Relaxed structures from a DFT study of the aqueous cleavage of the Hf-N bond of Hf(OH)3-NHHf(OH)3 (a cluster model of the oxidised surface of a nitride of Hf) by H2O2 (keeping its O-O bond); 3 further explicit waters

They can include metastable forms and fragments. Learned potentials proposed many of the starting structures.

The reactants' complex (15 H, 2 Hf, 1 N and 11 O atoms, singlet), relaxed in B3LYP-D4 in a continuum of water:
29
pbc="F F F"
O -1.891 1.908 1.021
Hf 0.171 1.947 0.832
O 2.251 1.687 0.697
O 0.375 3.294 2.315
N 0.164 -0.238 1.2
Hf 0.571 -1.767 -0.508
O 1.61 -2.994 0.686
O 1.093 -2.62 -2.256
O -0.551 -0.21 -1.791
O -3.338 -0.9 0.212
O -2.998 0.216 -0.64
O -1.297 -2.53 -0.193
O 0.09 2.348 -1.152
O 2.339 -0.406 -0.76
H -2.373 1.899 1.86
H -0.213 0.723 -1.763
H 1.228 3.691 2.541
H -0.733 -0.525 1.605
H 1.3 -3.491 1.455
H 0.974 -2.264 -3.146
H -1.492 -0.125 -1.49
H 0.867 -0.465 1.911
H -2.611 0.887 0.015
H -1.623 -3.278 -0.715
H -2.564 -1.528 0.074
H 0.747 2.878 -1.625
H 2.409 0.455 -0.202
H 2.665 -0.215 -1.653
H 2.828 1.624 1.47

The products' complex (15 H, 2 Hf, 1 N and 11 O atoms, singlet), relaxed in B3LYP-D4 in a continuum of water:
29
pbc="F F F"
O -2.01 0.12 -0.89
Hf -0.973 1.828 -0.363
O -0.392 0.903 1.442
O 0.93 0.802 -1.139
N 0.678 3.443 0.233
Hf 0.844 -2.797 0.405
O 0.021 -4.641 0.454
O 0.928 -1.775 -1.395
O 2.735 -3.461 0.324
O 0.772 -2.041 2.343
O 1.307 -0.922 1.536
O -1.317 -2.088 0.23
O -2.4 2.931 0.547
O -1.066 2.802 -2.102
H -2.261 -0.042 -1.811
H -0.366 1.411 2.265
H 0.937 -0.211 -1.257
H 0.908 3.428 1.23
H -0.929 -4.82 0.468
H 1.59 -2.059 -2.042
H 3.149 -4.207 0.778
H 0.375 4.396 0.016
H -0.686 3.331 -2.811
H 0.559 -0.173 1.527
H 1.283 1.175 -1.961
H -2.696 2.777 1.454
H -1.889 -2.198 1.004
H 1.56 3.299 -0.268
H -1.591 -1.211 -0.217

An intermediate (15 H, 2 Hf, 1 N and 11 O atoms, singlet), relaxed in B3LYP-D4 in a continuum of water:
29
pbc="F F F"
O -1.475 1.259 2.091
Hf -1.77 1.19 -0.002
O -2.474 -0.71 0.153
O -2.823 2.905 0.05
N 0.427 1.169 -0.06
Hf 1.638 -0.659 0.777
O 3.455 0.193 0.447
O 1.926 -1.076 -1.431
O 2.387 -2.439 1.419
O 1.617 0.375 2.587
O 0.359 -0.394 2.576
O -1.762 1.121 -2.062
O -0.163 -1.972 0.202
O -0.15 -0.816 -3.005
H -0.402 0.32 2.442
H -3.107 -1.001 0.825
H -3.159 3.286 0.873
H 0.764 1.339 -1.011
H 3.88 0.695 1.156
H 2.67 -0.623 -1.856
H 1.843 -3.225 1.562
H -1.355 2.095 2.565
H -0.676 -1.628 -3.052
H 1.13 -0.989 -2.05
H -1.627 1.88 -2.647
H -1.09 -1.584 0.183
H -0.081 -2.538 -0.58
H -0.774 -0.115 -2.657
H 0.793 1.942 0.505

An intermediate (15 H, 2 Hf, 1 N and 11 O atoms, singlet), relaxed in B3LYP-D4 in a continuum of water:
29
pbc="F F F"
O -1.401 1.242 2.108
Hf -1.72 1.23 -0.113
O -2.453 -0.646 0.07
O -2.959 2.776 0.123
N 0.453 1.215 0.07
Hf 1.633 -0.655 0.928
O 3.451 0.242 0.581
O 1.935 -1.028 -1.318
O 2.471 -2.463 1.403
O 1.66 0.309 2.756
O 0.384 -0.447 2.618
O -1.632 1.22 -2.133
O -0.161 -1.977 0.296
O -0.08 -0.815 -3.005
H -2.17 1.17 2.693
H -3.088 -1.018 -0.559
H -2.852 3.492 0.765
H 0.882 1.429 -0.835
H 3.85 0.77 1.285
H 2.681 -0.552 -1.713
H 1.923 -3.243 1.563
H -0.686 0.541 2.411
H -0.638 -1.607 -3
H 1.165 -0.952 -1.961
H -1.635 1.975 -2.736
H -1.069 -1.567 0.203
H -0.034 -2.531 -0.49
H -0.675 -0.072 -2.713
H 0.764 1.96 0.702

A reactant or product on its own (4 H, 1 Hf and 5 O atoms, singlet), relaxed in B3LYP-D4 in a continuum of water:
10
pbc="F F F"
O -1.268 -1.56 -0.657
O -1.595 -0.989 0.667
Hf 0.053 0.162 0.146
O -0.386 1.57 -1.185
O 0.371 1.167 1.825
O 1.676 -0.909 -0.275
H -2.001 -1.259 -1.229
H 0.045 1.717 -2.039
H 0.537 0.808 2.708
H 2.569 -0.707 0.039
